Relaxed structures from a DFT study of interstitial O at the (211) twin boundary in θ-CuAl2

They can include metastable forms and reference structures, such as a clean host or a free molecule. Learned potentials proposed many of the starting structures, and made any amorphous part.

A slab (Al96Cu48O), relaxed in r2SCAN with the first 24 atoms held:
145
Lattice="6.8402 -4.8015 0 1.689 9.603 0 0 0 39.64" pbc="T T F"
Cu 1.571 2.317 17.955
Cu 2.416 7.118 17.955
Al 5.417 0.649 18.338
Al 6.262 5.45 18.338
Al 0.703 0.057 18.611
Al 1.547 4.858 18.611
Al 2.96 -1.743 18.666
Al 3.805 3.059 18.666
Al 6.166 -2.003 18.966
Al 7.01 2.799 18.966
Cu 3.075 0.682 19.226
Cu 3.92 5.484 19.226
Cu 1.445 2.041 20.403
Cu 2.289 6.843 20.403
Al 4.431 -0.789 20.708
Al 5.276 4.013 20.708
Al 5.963 -3.666 20.989
Al 6.808 1.135 20.989
Al 1.511 -0.405 21.178
Al 2.356 4.396 21.178
Al 3.778 1.839 21.382
Al 4.623 6.64 21.382
Cu 6.763 -1.296 21.505
Cu 7.607 3.505 21.505
O 4.326 7.429 6.23
Cu 6.266 -2.025 6.486
Cu 7.272 2.778 6.492
Al 4.186 5.734 6.789
Al 7.152 5.206 6.927
Al 2.769 8.239 6.901
Al 6.23 0.457 6.996
Al 3.405 1.22 6.965
Al 4.055 -1.437 7.131
Al 1.68 3.531 7.085
Al 5.032 3.274 7.186
Cu 0.956 1.183 7.463
Cu 1.78 5.972 7.55
Cu 2.404 -0.258 8.735
Cu 3.264 4.519 8.745
Al 6.273 -2.097 8.958
Al 7.138 2.705 8.983
Al 4.782 0.54 9.317
Al 5.646 5.353 9.263
Al 3.234 7.003 9.428
Al 2.4 2.183 9.464
Al 0.086 0.066 9.647
Al 0.923 4.863 9.68
Cu 3.915 -1.777 9.803
Cu 4.779 3.044 9.826
Cu 5.404 -3.227 11.054
Cu 6.234 1.577 11.08
Al 2.42 -0.239 11.266
Al 3.266 4.555 11.282
Al 0.883 2.428 11.606
Al 1.732 7.227 11.603
Al 5.387 -0.764 11.681
Al 6.242 4.051 11.671
Al 3.911 1.904 11.998
Al 4.754 6.703 11.976
Cu 0.058 0.096 12.222
Cu 0.902 4.896 12.223
Cu 2.401 3.425 13.386
Cu 3.247 8.229 13.38
Al 5.4 -3.164 13.607
Al 6.246 1.642 13.615
Al 3.901 -0.518 13.925
Al 4.75 4.282 13.915
Al 1.566 1.1 14.006
Al 2.411 5.907 14
Al 6.888 -1.03 14.348
Al 7.736 3.776 14.342
Cu 4.75 6.753 14.54
Cu 3.902 1.954 14.555
Cu 5.387 0.508 15.748
Cu 6.231 5.311 15.745
Al 2.399 3.475 15.913
Al 3.25 8.274 15.911
Al 6.878 -3.411 16.193
Al 7.725 1.388 16.192
Al 4.513 -1.816 16.402
Al 5.358 2.986 16.405
Al 3.059 0.778 16.672
Al 3.906 5.584 16.672
Cu 6.893 -0.93 16.896
Cu 7.739 3.872 16.893
Cu 5.307 0.254 22.738
Cu 6.151 5.056 22.738
Al 1.436 2.01 22.946
Al 2.281 6.813 22.945
Al 5.288 -2.232 23.384
Al 2.982 -0.616 23.352
Al 6.132 2.569 23.384
Al 3.826 4.186 23.352
Al 7.615 -0.129 23.689
Al 8.46 4.671 23.689
Cu 3.783 1.71 23.922
Cu 4.628 6.512 23.921
Cu 2.274 3.174 25.079
Cu 3.119 7.975 25.08
Al 5.281 0.171 25.29
Al 6.125 4.973 25.29
Al 6.777 -2.48 25.614
Al 7.622 2.321 25.613
Al 2.279 0.709 25.734
Al 3.125 5.51 25.735
Al 3.784 -1.953 26.025
Al 4.628 2.849 26.026
Cu 7.62 -0.154 26.241
Cu 8.464 4.647 26.241
Cu 5.28 -3.49 27.416
Cu 6.124 1.311 27.416
Al 2.283 3.127 27.643
Al 3.127 7.928 27.643
Al 6.114 -1.159 28.041
Al 3.774 0.471 27.961
Al 6.959 3.642 28.041
Al 4.619 5.272 27.962
Al 0.79 0.982 28.366
Al 1.633 5.783 28.366
Cu 3.778 -2.001 28.564
Cu 4.622 2.801 28.565
Cu 2.296 -0.527 29.792
Cu 3.14 4.275 29.792
Al 5.291 -3.51 29.98
Al 6.136 1.292 29.981
Al 0.776 3.424 30.211
Al 1.621 8.225 30.211
Al 3.146 1.789 30.335
Al 3.991 6.591 30.335
Al 4.647 -0.865 30.666
Al 5.491 3.936 30.666
Cu 0.771 0.962 30.916
Cu 1.615 5.764 30.916
Cu 6.134 -2.362 32.164
Cu 6.979 2.44 32.165
Al 2.432 -0.304 32.393
Al 3.276 4.498 32.392
Al 6.932 -0.047 32.587
Al 7.776 4.755 32.588
Al 4.587 1.696 32.651
Al 5.431 6.498 32.651
Al 1.74 2.347 32.753
Al 2.584 7.148 32.753
Cu 4.655 -0.752 33.155
Cu 5.499 4.049 33.156

A slab (Al96Cu48O), relaxed in r2SCAN with the first 24 atoms held:
145
Lattice="6.8402 -4.8015 0 1.689 9.603 0 0 0 39.64" pbc="T T F"
Cu 1.571 2.317 17.955
Cu 2.416 7.118 17.955
Al 5.417 0.649 18.338
Al 6.262 5.45 18.338
Al 0.703 0.057 18.611
Al 1.547 4.858 18.611
Al 2.96 -1.743 18.666
Al 3.805 3.059 18.666
Al 6.166 -2.003 18.966
Al 7.01 2.799 18.966
Cu 3.075 0.682 19.226
Cu 3.92 5.484 19.226
Cu 1.445 2.041 20.403
Cu 2.289 6.843 20.403
Al 4.431 -0.789 20.708
Al 5.276 4.013 20.708
Al 5.963 -3.666 20.989
Al 6.808 1.135 20.989
Al 1.511 -0.405 21.178
Al 2.356 4.396 21.178
Al 3.778 1.839 21.382
Al 4.623 6.64 21.382
Cu 6.763 -1.296 21.505
Cu 7.607 3.505 21.505
Cu 6.272 -1.972 6.479
Cu 7.115 2.829 6.479
Al 3.357 1.127 6.883
Al 4.206 5.93 6.888
Al 6.203 0.478 6.98
Al 7.047 5.278 6.986
Al 1.707 3.535 7.053
Al 2.55 8.338 7.055
Al 4.052 -1.521 7.246
Al 4.895 3.275 7.248
Cu 0.911 1.221 7.474
Cu 1.756 6.022 7.472
Cu 2.389 -0.257 8.722
Cu 3.233 4.544 8.721
Al 6.266 -2.08 8.969
Al 7.11 2.721 8.969
Al 4.765 0.57 9.3
Al 5.608 5.371 9.304
Al 2.396 2.204 9.425
Al 3.24 7.005 9.426
Al 0.068 0.076 9.656
Al 0.913 4.878 9.655
Cu 3.916 -1.745 9.848
Cu 4.759 3.056 9.85
Cu 5.396 -3.217 11.072
Cu 6.24 1.584 11.072
Al 2.409 -0.235 11.27
Al 3.253 4.566 11.27
Al 0.891 2.428 11.592
Al 1.735 7.229 11.592
Al 5.387 -0.745 11.686
Al 6.231 4.056 11.687
Al 3.902 1.907 11.993
Al 4.747 6.707 11.993
Cu 0.053 0.097 12.218
Cu 0.897 4.899 12.219
Cu 2.397 3.429 13.383
Cu 3.242 8.229 13.383
Al 5.399 -3.16 13.616
Al 6.242 1.642 13.616
Al 3.896 -0.513 13.931
Al 4.74 4.288 13.931
Al 1.566 1.105 13.998
Al 2.41 5.907 14
Al 6.888 -1.027 14.345
Al 7.734 3.776 14.345
Cu 3.903 1.957 14.551
Cu 4.748 6.759 14.553
Cu 5.387 0.51 15.75
Cu 6.231 5.312 15.748
Al 2.402 3.474 15.913
Al 3.246 8.276 15.913
Al 6.88 -3.412 16.192
Al 7.722 1.39 16.194
Al 4.514 -1.814 16.406
Al 5.357 2.987 16.404
Al 3.06 0.783 16.673
Al 3.904 5.584 16.672
Cu 6.895 -0.931 16.894
Cu 7.739 3.872 16.896
Cu 5.305 0.254 22.738
Cu 6.151 5.053 22.74
Al 1.434 2.013 22.947
Al 2.279 6.811 22.948
Al 5.289 -2.234 23.386
Al 2.983 -0.62 23.353
Al 6.132 2.567 23.386
Al 3.825 4.186 23.357
Al 7.613 -0.128 23.692
Al 8.46 4.671 23.688
Cu 3.781 1.709 23.923
Cu 4.627 6.512 23.918
Cu 2.272 3.175 25.079
Cu 3.115 7.97 25.078
Al 5.279 0.166 25.295
Al 6.121 4.972 25.286
Al 6.774 -2.482 25.621
Al 7.618 2.314 25.614
Al 2.273 0.703 25.726
Al 3.122 5.509 25.743
Al 3.776 -1.959 26.028
Al 4.627 2.845 26.021
Cu 7.617 -0.158 26.247
Cu 8.458 4.639 26.241
Cu 5.265 -3.503 27.412
Cu 6.127 1.311 27.423
Al 2.276 3.147 27.647
Al 3.122 7.921 27.647
Al 3.776 0.464 27.932
Al 4.611 5.273 27.987
Al 6.121 -1.166 28.051
Al 6.968 3.636 28.066
Al 0.774 0.987 28.333
Al 1.632 5.802 28.398
Cu 4.606 2.803 28.54
Cu 3.79 -2.01 28.57
Cu 2.291 -0.509 29.743
Cu 3.117 4.295 29.817
Al 5.257 -3.534 30.037
Al 6.154 1.316 29.979
Al 0.774 3.466 30.247
Al 3.135 1.787 30.287
Al 1.615 8.277 30.279
Al 3.972 6.63 30.351
Al 4.642 -0.861 30.644
Al 5.429 3.893 30.638
Cu 0.761 1.043 30.842
Cu 1.612 5.765 31.016
Cu 6.942 2.568 32.182
Cu 6.025 -2.312 32.267
Al 2.35 -0.297 32.312
Al 6.742 0.091 32.535
Al 3.423 4.655 32.476
Al 4.463 1.94 32.691
Al 8.196 4.8 32.835
Al 5.249 6.835 32.785
Al 1.509 2.276 32.864
Al 2.506 7.139 32.85
Cu 5.812 4.516 32.975
Cu 4.541 -0.519 33.166
O 3.048 3.068 33.325

A slab (Al96Cu48O), relaxed in r2SCAN with the first 24 atoms held:
145
Lattice="6.8402 -4.8015 0 1.689 9.603 0 0 0 39.64" pbc="T T F"
Cu 1.571 2.317 17.955
Cu 2.416 7.118 17.955
Al 5.417 0.649 18.338
Al 6.262 5.45 18.338
Al 0.703 0.057 18.611
Al 1.547 4.858 18.611
Al 2.96 -1.743 18.666
Al 3.805 3.059 18.666
Al 6.166 -2.003 18.966
Al 7.01 2.799 18.966
Cu 3.075 0.682 19.226
Cu 3.92 5.484 19.226
Cu 1.445 2.041 20.403
Cu 2.289 6.843 20.403
Al 4.431 -0.789 20.708
Al 5.276 4.013 20.708
Al 5.963 -3.666 20.989
Al 6.808 1.135 20.989
Al 1.511 -0.405 21.178
Al 2.356 4.396 21.178
Al 3.778 1.839 21.382
Al 4.623 6.64 21.382
Cu 6.763 -1.296 21.505
Cu 7.607 3.505 21.505
O 3.701 4.147 6.054
Cu 6.446 -1.913 6.499
Cu 7.173 2.879 6.531
Al 2.023 3.626 6.787
Al 3.996 5.807 6.763
Al 3.504 0.834 6.851
Al 6.28 0.492 6.996
Al 7.248 5.299 6.964
Al 2.657 8.32 7.04
Al 4.862 3.123 7.076
Al 4.076 -1.842 7.228
Cu 1.108 1.262 7.408
Cu 1.72 6.068 7.628
Cu 2.461 -0.322 8.737
Cu 3.216 4.585 8.847
Al 6.305 -2.13 8.955
Al 7.136 2.75 9.032
Al 5.637 5.352 9.199
Al 4.813 0.53 9.314
Al 2.461 2.213 9.313
Al 3.268 7.012 9.463
Al 0.14 0.093 9.624
Al 0.895 4.849 9.7
Cu 4.782 3.05 9.801
Cu 3.956 -1.802 9.855
Cu 5.423 -3.256 11.067
Cu 6.234 1.581 11.095
Al 2.438 -0.266 11.27
Al 3.265 4.559 11.313
Al 0.935 2.408 11.548
Al 1.73 7.222 11.614
Al 5.411 -0.781 11.685
Al 6.235 4.055 11.663
Al 3.905 1.899 11.972
Al 4.775 6.687 12
Cu 0.075 0.094 12.215
Cu 0.892 4.886 12.244
Cu 2.4 3.405 13.38
Cu 3.247 8.223 13.38
Al 5.415 -3.169 13.614
Al 6.243 1.648 13.622
Al 3.9 -0.52 13.924
Al 4.749 4.281 13.923
Al 1.561 1.098 14.009
Al 2.42 5.893 14.003
Al 7.739 3.773 14.345
Al 6.89 -1.031 14.352
Cu 3.903 1.947 14.548
Cu 4.754 6.756 14.55
Cu 5.384 0.509 15.749
Cu 6.231 5.308 15.748
Al 2.405 3.469 15.912
Al 3.247 8.27 15.91
Al 6.876 -3.411 16.194
Al 7.724 1.39 16.191
Al 4.513 -1.818 16.404
Al 5.359 2.986 16.404
Al 3.057 0.779 16.674
Al 3.903 5.578 16.671
Cu 6.894 -0.927 16.894
Cu 7.739 3.87 16.895
Cu 5.307 0.254 22.737
Cu 6.151 5.056 22.738
Al 1.437 2.011 22.946
Al 2.28 6.812 22.946
Al 5.288 -2.232 23.385
Al 2.982 -0.615 23.352
Al 6.133 2.57 23.384
Al 3.827 4.186 23.352
Al 7.615 -0.13 23.688
Al 8.459 4.672 23.689
Cu 3.784 1.711 23.921
Cu 4.628 6.512 23.922
Cu 2.275 3.174 25.078
Cu 3.119 7.976 25.079
Al 5.281 0.172 25.29
Al 6.126 4.973 25.29
Al 6.778 -2.48 25.613
Al 7.622 2.322 25.613
Al 2.28 0.709 25.734
Al 3.125 5.51 25.734
Al 3.785 -1.953 26.024
Al 4.629 2.849 26.024
Cu 7.62 -0.154 26.24
Cu 8.465 4.647 26.241
Cu 5.281 -3.49 27.416
Cu 6.125 1.312 27.415
Al 2.284 3.127 27.642
Al 3.127 7.928 27.643
Al 6.115 -1.159 28.04
Al 3.775 0.471 27.961
Al 6.96 3.643 28.04
Al 4.619 5.272 27.96
Al 0.791 0.982 28.365
Al 1.634 5.783 28.365
Cu 3.778 -2 28.563
Cu 4.623 2.801 28.563
Cu 2.296 -0.526 29.791
Cu 3.141 4.275 29.791
Al 5.292 -3.509 29.98
Al 6.136 1.292 29.98
Al 0.777 3.424 30.209
Al 1.621 8.226 30.21
Al 3.148 1.789 30.334
Al 3.992 6.591 30.334
Al 4.648 -0.865 30.665
Al 5.492 3.936 30.665
Cu 0.772 0.963 30.915
Cu 1.616 5.765 30.915
Cu 6.136 -2.361 32.163
Cu 6.98 2.44 32.164
Al 2.434 -0.303 32.392
Al 3.277 4.498 32.39
Al 6.933 -0.046 32.587
Al 7.777 4.755 32.587
Al 5.432 6.498 32.649
Al 4.588 1.697 32.65
Al 1.741 2.347 32.752
Al 2.586 7.149 32.751
Cu 4.656 -0.752 33.154
Cu 5.5 4.05 33.154
